Relaxed structures: P-3m1 MgBr2(0001) on P-3m1 AgScSe2(10-10)

2 cells of MgBr2(0001) on 1 of AgScSe2(10-10), with [11-20] along [1-210]; the film is strained by +1.6% and −0.5% in the plane and +0.1% along its normal. The learned potential PET-MAD placed the film on the substrate, for up to three pairs of terminations. DFT then relaxed up to 6 Å on each side of the interface, with the rest of the substrate held and the rest of the film rigid, and the same atoms of each slab alone.

The interface (7 Ag, 12 Br, 6 Mg, 7 Sc and 14 Se atoms), relaxed in r2SCAN+rVV10:
46
Lattice="3.8851 0 0 0 6.591 0 0 0 56" pbc="T T F"
Se 1.943 1.601 7.591
Sc 3.884 2.927 8.774
Ag 3.881 6.527 8.832
Se 1.941 4.685 9.686
Se 0 1.694 11.07
Ag 1.94 6.482 12.01
Sc 1.942 3.292 12.071
Se 0 4.833 13.183
Se 1.942 1.758 14.305
Ag 0 0 15.426
Sc 0 3.295 15.426
Se 1.942 4.833 16.548
Se 0 1.758 17.669
Ag 1.942 0 18.791
Sc 1.942 3.295 18.791
Se 0 4.833 19.912
Se 1.942 1.758 21.034
Ag 0 0 22.155
Sc 0 3.295 22.155
Se 1.942 4.833 23.277
Se 0 1.758 24.398
Sc 1.942 3.312 25.485
Ag 1.942 0.13 25.653
Se 3.884 4.907 26.493
Se 1.941 1.899 27.896
Ag 3.882 0.113 28.82
Sc 3.883 3.662 28.776
Se 1.939 5.009 29.91
Br 1.918 0.506 33.01
Br 3.862 3.76 33.032
Mg 1.919 2.679 34.533
Mg 3.861 5.982 34.493
Br 3.861 1.577 36.017
Br 1.919 4.893 35.995
Br 1.925 0.505 39.248
Br 3.868 3.8 39.248
Mg 1.926 2.704 40.739
Mg 3.869 6 40.739
Br 3.869 1.606 42.23
Br 1.927 4.902 42.23
Br 1.924 0.526 45.458
Br 3.867 3.821 45.458
Mg 1.923 2.729 46.947
Mg 3.865 6.024 46.947
Br 3.868 1.633 48.445
Br 1.926 4.929 48.445

The slab of P-3m1 AgScSe2(10-10) alone (7 Ag, 7 Sc and 14 Se atoms), relaxed in r2SCAN+rVV10:
28
Lattice="3.8851 0 0 0 6.591 0 0 0 35.84" pbc="T T F"
Se 1.943 1.601 6.721
Sc 3.884 2.927 7.904
Ag 3.881 6.527 7.961
Se 1.941 4.685 8.816
Se 0 1.694 10.2
Ag 1.94 6.482 11.139
Sc 1.942 3.292 11.2
Se 0 4.833 12.313
Se 1.942 1.758 13.434
Ag 0 0 14.556
Sc 0 3.295 14.556
Se 1.942 4.833 15.677
Se 0 1.758 16.799
Ag 1.942 0 17.92
Sc 1.942 3.295 17.92
Se 0 4.833 19.042
Se 1.942 1.758 20.163
Ag 0 0 21.285
Sc 0 3.295 21.285
Se 1.942 4.833 22.406
Se 0 1.758 23.528
Sc 1.942 3.309 24.621
Ag 1.942 0.122 24.767
Se 0 4.904 25.629
Se 1.942 1.9 27.021
Ag 3.884 0.094 27.924
Sc 3.885 3.66 27.92
Se 1.942 4.994 29.079

The strained slab of P-3m1 MgBr2(0001) alone (12 Br and 6 Mg atoms), relaxed in r2SCAN+rVV10:
18
Lattice="3.8851 0 0 0 6.591 0 0 0 28.8" pbc="T T F"
Br 1.924 0.432 6.688
Br 3.866 3.73 6.687
Mg 1.923 2.635 8.183
Mg 3.866 5.931 8.187
Br 3.866 1.541 9.674
Br 1.924 4.834 9.673
Br 1.925 0.49 12.916
Br 3.867 3.785 12.916
Mg 1.926 2.689 14.407
Mg 3.868 5.985 14.407
Br 3.869 1.591 15.899
Br 1.926 4.887 15.899
Br 1.924 0.51 19.126
Br 3.866 3.806 19.126
Mg 1.922 2.713 20.615
Mg 3.865 6.009 20.615
Br 3.868 1.618 22.113
Br 1.925 4.914 22.113
